Relaxed structures from a DFT study of interstitial O in amorphous In-Ga-Zn oxide (In:Ga:Zn = 2:3:1)

They can include metastable forms and reference structures, such as a clean host or a free molecule. Learned potentials proposed many of the starting structures, and made any amorphous part.

A periodic cell (Ga36In24O103Zn12), relaxed in r2SCAN:
175
Lattice="13.1329 0 0 0 13.1329 0 0 0 13.1329" pbc="T T T"
O 3.792 1.872 0.305
O 9.543 3.704 0.273
O 12.576 8.927 0.273
Ga 9.942 1.87 0.421
In 7.414 3.646 0.499
In 7.371 7.173 0.521
Ga 5.086 9.306 0.481
Ga 3.947 12.336 0.529
O 10.281 11.492 0.646
O 0.462 0.083 0.652
O 3.673 5.158 0.81
O 11.754 5.287 0.818
Ga 7.059 13.117 0.832
Ga 12.781 1.673 0.859
Zn 2.775 6.843 1.13
In 8.288 10.293 1.059
O 8.208 1.458 1.164
O 0.757 3.055 1.341
In 12.37 7.224 1.256
O 4.877 10.982 1.323
O 2.008 10.637 1.379
O 9.255 6.691 1.548
O 6.609 8.927 1.531
O 11.145 0.997 1.63
Ga 9.963 4.942 1.693
O 5.801 3.171 1.826
O 3.815 8.407 1.762
Ga 4.383 1.624 2.033
O 3.324 -0.001 2.079
O 0.994 6.334 2.055
O 7.51 11.854 2.133
Ga 11.039 12.252 2.146
O 6.137 6.333 2.174
O 5.921 0.636 2.427
Zn 13.018 4.489 2.413
In 1.315 12.389 2.423
O 8.296 4.234 2.509
In 4.606 4.736 2.689
Ga 2.864 9.709 2.706
O 12.528 11.264 2.696
O 9.387 9.825 2.78
Zn 5.39 7.989 2.978
Zn 9.738 7.99 3.006
In 7.272 2.218 3.129
O 3.51 2.795 3.176
O 11.107 4.849 3.239
O 11.795 8.047 3.196
In 5.637 11.691 3.209
O 1.387 8.837 3.499
O 9.917 12.396 3.623
O 0.853 0.872 3.702
In 7.517 5.835 3.692
Ga 1.649 6.989 3.699
Ga 1.823 2.398 3.804
O 3.342 6.257 3.779
Ga 12.795 9.697 3.764
O 4.14 10.22 3.891
O 0.928 3.949 3.987
Ga 8.802 10.878 4.162
O 8.92 2.112 4.296
O 5.759 4.869 4.426
Zn 11.796 6.538 4.47
O 8.773 7.272 4.483
O 6.971 10.608 4.549
O 1.86 11.676 4.46
Ga 10.107 0.801 4.604
O 11.484 2.093 4.861
In 10.204 3.791 4.896
O 5.676 7.807 4.87
O 4.724 12.583 4.916
O 6.164 2.321 4.958
O 0.543 6.458 5.039
Ga 3.462 11.294 5.392
Ga 1.366 0.06 5.461
O 8.306 4.69 5.459
O 12.559 10.081 5.491
In 4.524 1.338 5.575
O 2.438 1.728 5.614
Ga 1.016 4.781 5.615
In 4.495 6.104 5.615
Ga 5.985 9.45 5.644
O 9.63 10.569 5.785
O 11.048 5.584 5.92
Ga 6.734 3.776 5.957
Zn 9.229 6.349 6.14
O 10.362 0.171 6.321
O 2.682 4.594 6.434
In 11.483 11.547 6.353
O 4.386 10.047 6.483
O 13.039 0.243 6.56
Ga 11.583 1.68 6.68
Zn 8.875 9.186 6.721
O 0.136 3.655 6.836
O 2.56 12.286 6.902
O 5.666 4.919 6.965
O 10.469 3.313 7.131
O 3.542 7.133 7.137
Zn 1.88 2.767 7.248
O 7.001 9.244 7.185
O 7.499 2.565 7.372
O 9.498 7.635 7.503
O 4.782 1.288 7.644
Ga 3.659 8.864 7.668
In 11.917 4.941 7.794
O 1.877 9.274 7.944
O 0.464 6.339 7.977
Zn 1.398 11.112 8.012
Ga 8.982 3.314 8.185
In 2.499 5.685 8.272
O 12.562 11.475 8.336
O 11.653 1.395 8.468
O 8.444 5.053 8.461
Ga 6.303 1.763 8.574
Ga 13.031 0.195 8.652
O 1.412 1.424 8.688
Ga 0.816 8.007 8.725
In 3.396 0.237 8.812
In 6.412 5.341 8.816
Ga 6.599 8.87 8.934
Ga 9.1 6.718 9.037
O 2.473 3.732 9.2
O 4.765 8.842 9.153
O 10.879 5.901 9.283
O 7.231 7.186 9.386
O 5.948 3.376 9.452
O 4.373 5.486 9.532
O 12.517 8.716 9.61
O 4.67 11.873 9.747
O 1.939 12.117 9.715
O 7.064 0.559 9.815
O 9.268 2.642 9.884
O 2.055 7.097 9.91
Ga 4.175 3.464 10.015
Ga 1.113 2.738 10.062
O 12.555 3.557 10.126
O 7.494 10.05 10.082
Zn 12.182 10.668 10.095
Ga 11.509 7.329 10.262
O 4.152 1.59 10.374
O 9.747 7.845 10.441
O 12.497 0.215 10.51
In 11.192 1.866 10.462
O 4.584 6.262 10.741
Ga 3.313 11.168 10.757
Ga 8.057 1.668 10.894
O 2.391 9.618 10.927
In 3.949 8.257 11.031
Ga 8.941 9.372 11.046
In 6.314 11.684 10.998
O 10.352 10.621 11.098
Ga 1.262 6.54 11.48
O 12.524 6.549 11.575
O 1.462 1.994 11.68
In 0.982 12.993 11.744
O 9.583 0.978 11.845
O 4.311 3.828 11.822
O 13.116 11.022 11.801
O 4.933 10.107 11.884
Ga 5.005 1.759 12.028
O 1.311 4.79 12.001
Zn 9.637 12.197 12.004
O 6.81 2.345 12.056
In 12.349 4.424 12.112
O 2.821 12.129 12.266
Ga 4.953 5.519 12.51
O 7.769 11.886 12.524
O 11.719 2.427 12.603
O 6.805 5.383 12.675
O 5.111 7.513 12.714
O 2.076 7.664 12.669
O 8.468 8.833 12.729
O 5.499 0.006 12.755
In 1.321 9.699 12.755
Zn 11.562 10.414 12.854
In 2.44 3.396 13.061

A periodic cell (Ga36In24O103Zn12), relaxed in HSE06:
175
Lattice="13.1329 0 0 0 13.1329 0 0 0 13.1329" pbc="T T T"
O 3.814 1.897 0.308
O 9.535 3.697 0.28
O 12.568 8.91 0.26
Ga 9.932 1.865 0.418
In 7.414 3.653 0.498
In 7.375 7.173 0.532
Ga 5.077 9.303 0.486
Ga 3.952 12.345 0.529
O 0.465 0.092 0.657
O 10.278 11.475 0.651
Ga 12.768 1.672 0.848
O 3.685 5.158 0.818
O 11.753 5.315 0.809
Ga 7.053 13.121 0.828
Zn 2.778 6.843 1.113
In 8.28 10.291 1.062
O 8.199 1.454 1.16
O 0.725 3.078 1.29
In 12.4 7.226 1.265
O 4.846 10.976 1.333
O 1.98 10.633 1.387
O 9.245 6.682 1.535
O 6.606 8.925 1.515
O 11.137 0.985 1.615
Ga 9.971 4.944 1.68
O 5.821 3.18 1.835
O 3.808 8.409 1.771
Ga 4.385 1.627 2.033
O 3.314 0.014 2.063
O 1 6.339 2.072
O 7.479 11.845 2.109
Ga 11.027 12.248 2.147
O 6.144 6.337 2.178
O 5.916 0.64 2.438
Zn 13.035 4.48 2.42
In 1.315 12.399 2.425
O 8.309 4.224 2.502
In 4.611 4.737 2.691
Ga 2.863 9.718 2.702
O 12.521 11.274 2.703
O 9.357 9.823 2.788
Zn 5.394 7.987 2.978
Zn 9.737 7.989 2.985
In 7.262 2.214 3.129
O 3.509 2.813 3.147
O 11.11 4.829 3.227
O 11.796 8.05 3.185
In 5.634 11.69 3.205
O 1.391 8.841 3.507
O 9.901 12.396 3.622
O 0.885 0.88 3.711
In 7.525 5.803 3.669
Ga 1.664 6.997 3.707
Ga 1.863 2.395 3.839
O 3.348 6.257 3.8
Ga 12.801 9.704 3.762
O 4.136 10.233 3.886
O 0.949 3.934 3.994
Ga 8.807 10.873 4.18
O 8.901 2.099 4.294
O 5.762 4.886 4.419
Zn 11.81 6.517 4.442
O 8.764 7.243 4.438
O 1.861 11.684 4.456
Ga 10.085 0.793 4.614
O 6.972 10.629 4.558
O 11.453 2.086 4.867
In 10.192 3.782 4.886
O 5.67 7.839 4.877
O 4.728 12.575 4.912
O 6.143 2.338 4.959
O 0.549 6.443 5.026
Ga 3.457 11.296 5.387
Ga 1.377 0.063 5.467
O 8.31 4.679 5.451
O 12.546 10.097 5.481
In 4.556 1.305 5.612
O 2.477 1.721 5.621
Ga 1.036 4.778 5.612
In 4.526 6.135 5.61
Ga 5.977 9.477 5.649
O 9.637 10.575 5.801
O 11.033 5.582 5.891
Ga 6.74 3.779 5.958
Zn 9.226 6.367 6.101
O 10.37 0.158 6.321
In 11.492 11.548 6.365
O 2.676 4.582 6.46
O 4.367 10.04 6.478
O 13.047 0.256 6.561
Ga 11.572 1.677 6.682
O 0.133 3.667 6.827
Zn 8.857 9.225 6.766
O 5.69 4.948 6.949
O 2.564 12.289 6.896
O 10.466 3.317 7.127
O 3.551 7.122 7.14
O 6.983 9.288 7.197
Zn 1.876 2.771 7.251
O 7.499 2.573 7.38
O 9.451 7.633 7.488
O 4.8 1.249 7.663
In 11.914 4.966 7.74
Ga 3.652 8.854 7.666
O 0.474 6.338 7.95
O 1.875 9.268 7.948
Zn 1.414 11.114 8.014
Ga 8.989 3.314 8.191
In 2.501 5.684 8.275
O 12.572 11.49 8.338
O 11.655 1.399 8.469
O 8.432 5.037 8.506
Ga 13.038 0.21 8.649
Ga 6.311 1.764 8.583
O 1.428 1.427 8.692
Ga 0.807 7.997 8.71
In 3.41 0.234 8.837
In 6.404 5.336 8.806
Ga 6.591 8.869 8.935
Ga 9.088 6.712 9.023
O 2.472 3.745 9.225
O 10.882 5.913 9.222
O 4.759 8.844 9.151
O 5.919 3.383 9.425
O 7.213 7.182 9.365
O 4.381 5.506 9.555
O 12.505 8.698 9.593
O 1.963 12.11 9.714
O 7.075 0.57 9.817
O 4.68 11.876 9.777
O 9.284 2.623 9.88
O 2.034 7.093 9.899
Ga 4.168 3.467 10.025
Ga 1.121 2.729 10.074
O 7.496 10.032 10.089
Zn 12.184 10.649 10.087
O 12.57 3.537 10.169
Ga 11.503 7.305 10.245
O 4.16 1.595 10.382
O 9.742 7.824 10.431
O 12.528 0.243 10.507
In 11.205 1.873 10.463
O 4.521 6.255 10.748
Ga 3.318 11.171 10.776
Ga 8.072 1.665 10.898
In 3.965 8.266 11.028
O 2.414 9.616 10.966
In 6.319 11.659 11.005
Ga 8.944 9.35 11.05
O 10.348 10.605 11.096
Ga 1.256 6.537 11.471
O 12.523 6.513 11.536
O 1.483 1.986 11.687
O 9.588 0.97 11.846
O 4.319 3.834 11.825
O 13.119 11.019 11.797
In 0.984 12.992 11.756
O 4.948 10.11 11.893
Ga 5.019 1.767 12.03
O 6.822 2.358 12.05
O 1.326 4.797 12.02
Zn 9.628 12.184 12.01
In 12.383 4.409 12.142
O 2.822 12.139 12.272
Ga 4.948 5.529 12.512
O 7.76 11.884 12.516
O 11.706 2.43 12.604
O 6.796 5.396 12.694
O 5.076 7.52 12.714
O 2.026 7.661 12.681
O 8.467 8.833 12.735
O 5.501 0.015 12.769
In 1.307 9.694 12.763
Zn 11.555 10.4 12.843
In 2.447 3.392 13.059

A periodic cell (Ga36In24O103Zn12, charge -1, net moment 1 μB), relaxed in r2SCAN:
175
Lattice="13.1329 0 0 0 13.1329 0 0 0 13.1329" pbc="T T T"
O 3.804 1.915 0.303
O 9.562 3.73 0.271
Ga 9.943 1.883 0.432
Ga 5.005 9.316 0.446
In 7.425 3.686 0.532
O 12.469 9.066 0.477
Ga 3.952 12.39 0.519
O 0.435 0.039 0.647
In 7.475 7.174 0.603
O 10.252 11.542 0.622
Ga 7.056 0.023 0.82
Ga 12.795 1.655 0.836
O 3.673 5.112 0.823
O 11.796 5.315 0.808
Zn 2.936 6.9 1.006
In 8.248 10.313 0.994
O 8.206 1.49 1.172
In 12.642 7.213 1.158
O 4.859 11.004 1.282
O 0.777 3.015 1.354
O 6.563 8.915 1.418
O 1.985 10.644 1.437
O 11.153 1.01 1.638
O 9.282 6.686 1.595
Ga 10.02 4.955 1.692
O 5.8 3.197 1.846
O 3.8 8.459 1.839
Ga 4.385 1.659 2.035
O 3.317 0.033 2.072
O 7.482 11.863 2.1
Ga 11.052 12.257 2.117
O 1.028 6.207 2.179
O 6.163 6.371 2.201
O 5.922 0.665 2.42
Zn 13.053 4.473 2.412
In 1.302 12.396 2.438
O 8.312 4.252 2.509
In 4.614 4.767 2.705
O 9.332 9.8 2.706
Ga 2.838 9.736 2.776
O 12.512 11.284 2.752
Zn 5.375 7.998 2.986
Zn 9.846 8.005 3.005
In 7.259 2.257 3.154
O 11.139 4.805 3.228
O 11.854 8.013 3.192
In 5.606 11.742 3.183
O 3.541 2.769 3.256
O 1.397 8.809 3.532
O 9.885 12.404 3.561
O 0.84 0.859 3.722
In 7.554 5.86 3.706
Ga 1.714 6.96 3.731
Ga 1.834 2.366 3.827
O 3.418 6.268 3.814
Ga 12.787 9.659 3.755
O 4.151 10.28 3.904
O 0.908 3.888 4.009
Ga 8.781 10.887 4.075
O 8.931 2.113 4.277
O 5.806 4.876 4.424
Zn 11.898 6.506 4.443
O 8.803 7.325 4.48
O 6.956 10.662 4.492
O 1.863 11.683 4.477
Ga 10.088 0.777 4.574
O 11.474 2.049 4.892
In 10.246 3.77 4.887
O 5.695 7.853 4.872
O 4.711 12.654 4.909
O 6.186 2.351 5.003
O 0.622 6.437 5.099
O 8.378 4.694 5.44
Ga 3.472 11.357 5.407
Ga 1.334 0.052 5.488
O 12.594 10.059 5.491
In 4.508 1.409 5.59
Ga 1.081 4.736 5.604
Ga 5.986 9.515 5.6
O 2.404 1.711 5.659
In 4.562 6.109 5.657
O 9.658 10.521 5.659
O 11.12 5.553 5.887
Ga 6.794 3.813 5.992
Zn 9.314 6.339 6.087
O 10.302 0.113 6.288
In 11.471 11.509 6.308
O 2.75 4.553 6.397
O 4.4 10.103 6.475
O 12.981 0.205 6.558
Zn 8.89 9.113 6.562
Ga 11.481 1.618 6.704
O 0.181 3.678 6.866
O 2.538 12.287 6.931
O 5.862 5.069 6.962
O 3.442 7.172 7.043
O 7.055 9.372 7.104
O 10.458 3.311 7.157
Zn 1.865 2.721 7.316
O 7.517 2.566 7.378
O 9.592 7.639 7.427
Ga 3.664 8.872 7.596
O 4.758 1.289 7.667
In 11.94 4.929 7.785
Zn 1.385 11.111 8.033
O 0.478 6.36 8.113
O 1.925 9.29 8.059
Ga 8.96 3.369 8.219
In 2.465 5.646 8.217
O 12.54 11.434 8.327
O 11.547 1.306 8.481
Ga 6.291 1.794 8.577
O 8.382 5.071 8.552
Ga 12.957 0.148 8.653
O 1.344 1.314 8.731
Ga 0.899 8.011 8.846
Ga 6.651 8.977 8.84
In 3.377 0.208 8.862
In 6.33 5.433 8.957
Ga 9.094 6.75 8.952
O 4.809 8.879 9.05
O 2.334 3.633 9.159
O 4.233 5.253 9.162
O 10.865 5.902 9.22
O 7.299 7.318 9.241
O 5.994 3.36 9.515
O 12.564 8.715 9.668
O 7.037 0.577 9.84
O 4.645 11.848 9.779
O 1.956 12.009 9.77
O 9.251 2.662 9.904
Ga 4.139 3.517 9.925
O 2.145 7.075 10.043
O 7.52 10.126 10.038
Ga 1.055 2.67 10.093
O 12.494 3.5 10.131
Zn 12.165 10.658 10.092
Ga 11.499 7.318 10.199
O 4.104 1.628 10.364
O 9.759 7.878 10.363
O 12.453 0.169 10.526
In 11.145 1.829 10.475
O 5.18 6.299 10.691
Ga 3.332 11.062 10.812
Ga 8.01 1.727 10.9
In 4.074 8.124 10.86
Ga 8.93 9.374 10.998
In 6.318 11.714 10.985
O 2.482 9.479 11.148
O 10.332 10.642 11.076
Ga 1.202 6.519 11.521
O 12.459 6.512 11.525
O 1.415 1.947 11.719
In 0.978 12.941 11.73
O 4.234 3.88 11.759
O 5.031 10.034 11.824
O 13.106 10.986 11.792
O 9.539 1.005 11.854
Ga 4.985 1.819 11.997
O 1.255 4.754 11.982
Zn 9.616 12.226 11.975
O 6.787 2.404 12.089
In 12.284 4.409 12.097
O 2.825 12.091 12.28
Ga 4.951 5.523 12.431
O 7.758 11.905 12.516
O 11.702 2.406 12.61
O 5.496 0.052 12.738
O 8.489 8.824 12.689
O 6.795 5.453 12.758
O 4.588 7.461 12.804
In 1.246 9.696 12.847
Zn 11.489 10.42 12.81
O 1.508 7.558 12.999
In 2.422 3.412 13.057

A periodic cell (Ga36In24O103Zn12, charge -1, net moment 1 μB), relaxed in HSE06:
175
Lattice="13.1329 0 0 0 13.1329 0 0 0 13.1329" pbc="T T T"
O 3.829 1.941 0.303
O 9.553 3.717 0.278
Ga 9.934 1.875 0.43
O 12.458 9.035 0.439
Ga 4.995 9.309 0.445
In 7.426 3.688 0.533
Ga 3.957 12.391 0.518
In 7.487 7.17 0.608
O 10.248 11.527 0.63
O 0.441 0.05 0.652
Ga 7.049 0.023 0.82
Ga 12.783 1.654 0.829
O 3.683 5.115 0.832
O 11.797 5.328 0.795
Zn 2.934 6.902 0.991
In 8.239 10.309 1.002
O 8.198 1.481 1.167
In 12.641 7.211 1.167
O 0.75 3.035 1.306
O 4.837 10.995 1.289
O 6.56 8.906 1.392
O 1.959 10.637 1.439
O 11.146 0.997 1.625
O 9.299 6.681 1.553
Ga 10.028 4.953 1.676
O 3.801 8.457 1.841
O 5.822 3.203 1.859
Ga 4.387 1.66 2.032
O 3.309 0.045 2.054
O 7.454 11.854 2.081
Ga 11.039 12.254 2.124
O 1.015 6.219 2.194
O 6.175 6.374 2.203
O 5.916 0.666 2.433
Zn 13.07 4.465 2.416
In 1.302 12.403 2.437
O 8.326 4.246 2.5
In 4.613 4.765 2.706
O 9.306 9.801 2.72
O 12.506 11.287 2.745
Ga 2.84 9.739 2.765
Zn 5.385 7.995 2.983
Zn 9.843 8.002 2.971
In 7.244 2.249 3.158
O 3.534 2.794 3.211
O 11.139 4.789 3.216
O 11.853 8.024 3.183
In 5.607 11.736 3.18
O 1.402 8.814 3.538
O 9.876 12.402 3.573
O 0.874 0.865 3.729
In 7.554 5.819 3.688
Ga 1.72 6.968 3.736
O 3.417 6.267 3.826
Ga 12.792 9.666 3.752
Ga 1.872 2.365 3.858
O 4.147 10.29 3.894
O 0.926 3.875 4.013
Ga 8.79 10.878 4.104
O 8.907 2.104 4.277
O 5.8 4.889 4.418
Zn 11.908 6.491 4.415
O 8.8 7.278 4.413
O 6.96 10.676 4.503
O 1.865 11.69 4.47
Ga 10.064 0.775 4.59
O 11.44 2.051 4.897
In 10.228 3.77 4.877
O 5.691 7.88 4.878
O 4.72 12.638 4.908
O 6.161 2.367 5.007
O 0.621 6.427 5.089
O 8.372 4.685 5.442
Ga 3.467 11.353 5.399
Ga 1.348 0.054 5.492
O 12.577 10.08 5.478
In 4.545 1.362 5.638
Ga 1.087 4.734 5.601
In 4.586 6.136 5.646
Ga 5.982 9.534 5.609
O 2.448 1.705 5.661
O 9.662 10.543 5.694
O 11.103 5.556 5.861
Ga 6.793 3.813 6.001
Zn 9.312 6.373 6.041
O 10.312 0.112 6.296
In 11.488 11.525 6.319
O 2.735 4.543 6.416
O 4.38 10.089 6.464
O 12.989 0.215 6.553
Ga 11.476 1.628 6.707
Zn 8.876 9.19 6.66
O 0.173 3.685 6.857
O 2.542 12.286 6.921
O 5.858 5.077 6.953
O 3.46 7.162 7.044
O 7.029 9.421 7.132
O 10.455 3.319 7.156
Zn 1.867 2.735 7.315
O 7.514 2.573 7.39
O 9.545 7.647 7.412
Ga 3.653 8.864 7.594
O 4.782 1.245 7.692
In 11.938 4.955 7.734
Zn 1.405 11.111 8.036
O 0.498 6.352 8.096
O 1.917 9.278 8.053
Ga 8.965 3.372 8.227
In 2.48 5.644 8.216
O 12.554 11.45 8.33
O 11.562 1.317 8.481
Ga 6.301 1.792 8.596
O 8.371 5.058 8.596
Ga 12.97 0.163 8.652
O 1.364 1.316 8.727
Ga 0.889 8 8.835
In 3.391 0.208 8.893
In 6.319 5.428 8.943
Ga 9.078 6.745 8.937
Ga 6.627 8.973 8.855
O 4.786 8.883 9.059
O 2.343 3.637 9.17
O 4.228 5.279 9.198
O 10.867 5.918 9.159
O 7.279 7.311 9.206
O 5.972 3.367 9.497
O 12.551 8.696 9.653
O 7.05 0.583 9.85
O 4.655 11.853 9.809
O 1.98 12.007 9.768
O 9.265 2.643 9.9
Ga 4.136 3.531 9.939
O 2.129 7.086 10.046
Ga 1.068 2.66 10.097
O 7.516 10.103 10.052
Zn 12.17 10.644 10.088
O 12.514 3.48 10.168
Ga 11.489 7.298 10.186
O 4.116 1.638 10.373
O 9.747 7.856 10.357
O 12.483 0.195 10.523
In 11.159 1.834 10.475
O 5.188 6.309 10.689
Ga 3.336 11.064 10.832
Ga 8.029 1.719 10.908
In 4.05 8.119 10.858
Ga 8.935 9.357 11.005
In 6.322 11.688 10.995
O 10.329 10.629 11.073
O 2.487 9.486 11.177
Ga 1.19 6.517 11.518
O 12.457 6.474 11.485
O 1.438 1.941 11.719
In 0.979 12.943 11.743
O 4.236 3.897 11.765
O 5.028 10.034 11.831
O 13.107 10.989 11.793
O 9.549 0.994 11.854
Ga 5 1.821 11.998
O 1.273 4.762 11.999
Zn 9.606 12.212 11.985
O 6.798 2.413 12.082
In 12.322 4.389 12.12
O 2.827 12.107 12.283
Ga 4.951 5.532 12.436
O 7.749 11.899 12.513
O 11.691 2.406 12.611
O 8.495 8.828 12.7
O 5.499 0.058 12.754
O 6.789 5.46 12.777
O 4.557 7.462 12.789
In 1.229 9.689 12.85
Zn 11.484 10.414 12.809
O 1.491 7.553 12.997
In 2.431 3.409 13.056

A periodic cell (Ga36In24O103Zn12, charge -1, net moment 1 μB), relaxed in r2SCAN:
175
Lattice="13.1329 0 0 0 13.1329 0 0 0 13.1329" pbc="T T T"
O 3.753 1.855 0.347
O 9.524 3.75 0.257
Ga 9.938 1.913 0.431
In 7.39 3.685 0.513
In 7.332 7.21 0.503
O 12.493 9.117 0.505
Ga 5.146 9.383 0.477
O 10.264 11.55 0.646
Ga 3.938 12.409 0.553
O 0.432 0.063 0.657
Ga 7.057 0.029 0.831
O 11.746 5.345 0.803
Ga 12.777 1.675 0.85
O 3.636 5.157 0.92
In 12.65 7.214 1.043
In 8.313 10.332 1.075
O 8.206 1.498 1.182
Zn 2.735 6.84 1.198
O 4.854 11.027 1.33
O 0.751 3.026 1.423
O 1.996 10.664 1.43
O 11.136 1.028 1.639
O 9.147 6.68 1.58
O 6.631 8.989 1.587
Ga 9.976 4.984 1.669
O 3.822 8.424 1.705
O 5.779 3.196 1.85
O 3.321 0.018 2.135
Ga 4.371 1.655 2.076
O 7.497 11.89 2.122
O 1.002 6.227 2.184
O 6.115 6.356 2.179
Ga 11.036 12.282 2.155
O 5.916 0.668 2.455
O 8.292 4.224 2.516
Zn 13.003 4.483 2.474
In 1.3 12.406 2.46
Ga 2.877 9.703 2.709
O 12.513 11.312 2.748
In 4.601 4.749 2.76
O 9.412 9.851 2.791
Zn 9.822 8.005 2.945
Zn 5.41 8.035 2.969
O 11.838 8.017 3.143
In 7.265 2.249 3.151
O 3.497 2.819 3.225
O 11.088 4.835 3.223
In 5.633 11.724 3.212
O 1.401 8.82 3.493
In 7.561 5.879 3.647
O 9.897 12.432 3.627
O 0.856 0.882 3.746
Ga 12.762 9.66 3.71
O 3.363 6.297 3.838
Ga 1.645 6.978 3.776
Ga 1.807 2.421 3.854
O 4.152 10.225 3.898
O 0.9 3.952 4.077
Ga 8.816 10.898 4.17
O 8.886 2.118 4.353
Zn 11.803 6.543 4.43
O 8.828 7.305 4.446
O 5.8 4.933 4.453
O 1.869 11.689 4.498
Ga 10.101 0.822 4.633
O 6.979 10.66 4.554
O 11.466 2.128 4.857
In 10.177 3.811 4.894
O 5.707 7.865 4.867
O 4.736 12.592 4.945
O 6.127 2.382 4.973
O 0.527 6.463 5.097
O 12.535 10.06 5.449
Ga 3.464 11.308 5.414
Ga 1.389 0.076 5.498
O 8.304 4.734 5.465
In 4.526 1.347 5.616
In 4.549 6.191 5.632
Ga 5.99 9.506 5.643
O 2.445 1.734 5.657
Ga 0.965 4.786 5.713
O 9.637 10.601 5.796
O 11.051 5.593 5.899
Ga 6.725 3.833 5.973
Zn 9.247 6.389 6.112
O 10.408 0.192 6.33
In 11.519 11.568 6.314
O 2.62 4.556 6.531
O 4.382 10.057 6.504
O 13.054 0.28 6.578
Ga 11.638 1.758 6.68
Zn 8.912 9.201 6.717
O 0.057 3.559 6.861
O 2.568 12.296 6.943
O 5.675 4.998 6.99
O 10.419 3.348 7.145
O 3.501 7.155 7.118
O 7.027 9.3 7.168
Zn 1.867 2.767 7.309
O 7.453 2.606 7.392
O 9.446 7.633 7.522
O 4.762 1.281 7.68
Ga 3.613 8.873 7.668
In 11.876 4.926 7.804
O 0.435 6.277 7.868
O 1.833 9.278 7.937
Zn 1.407 11.127 8.049
Ga 8.936 3.356 8.205
In 2.533 5.702 8.338
O 12.564 11.493 8.322
O 11.629 1.422 8.47
O 8.367 5.078 8.54
Ga 6.257 1.811 8.608
Ga 0.711 7.969 8.61
Ga 12.992 0.213 8.652
O 1.402 1.401 8.75
In 3.383 0.238 8.889
In 6.33 5.401 8.888
Ga 6.64 8.93 8.908
Ga 9.071 6.726 9.069
O 4.791 8.833 9.12
O 2.417 3.744 9.279
O 10.847 5.897 9.296
O 7.2 7.247 9.444
O 5.925 3.413 9.495
O 12.411 8.713 9.478
O 4.335 5.532 9.594
O 7.05 0.595 9.83
O 1.884 7.151 9.824
O 4.659 11.867 9.772
O 1.968 12.028 9.78
O 9.252 2.667 9.892
Ga 1.091 2.735 10.126
Ga 4.148 3.576 10.062
O 12.528 3.555 10.136
O 7.521 10.105 10.059
Zn 12.164 10.638 10.05
Ga 11.511 7.319 10.274
O 4.138 1.645 10.388
O 12.469 0.21 10.517
In 11.176 1.878 10.47
O 9.741 7.851 10.464
Ga 3.356 11.105 10.844
Ga 8.044 1.708 10.911
In 4.197 8.226 11.007
Ga 8.937 9.392 11.049
In 6.336 11.763 10.983
O 10.342 10.653 11.086
O 2.543 9.489 11.172
O 3.52 6.302 11.502
Ga 1.461 6.484 11.487
O 12.565 6.577 11.562
O 1.426 1.954 11.73
O 13.122 10.976 11.747
In 0.969 12.955 11.74
O 9.576 1.018 11.853
O 4.326 3.791 11.9
O 5.033 10.18 11.867
O 1.248 4.732 12.043
Zn 9.63 12.238 11.997
Ga 4.978 1.823 12.052
O 6.807 2.364 12.084
In 12.292 4.481 12.087
O 2.82 12.129 12.3
O 7.771 11.943 12.52
O 11.706 2.46 12.62
Ga 4.848 5.518 12.599
O 6.705 5.388 12.666
O 5.348 7.636 12.69
O 8.465 8.88 12.737
O 5.492 0.059 12.776
In 1.269 9.704 12.84
Zn 11.524 10.467 12.81
O 1.532 7.574 13
In 2.391 3.375 13.114
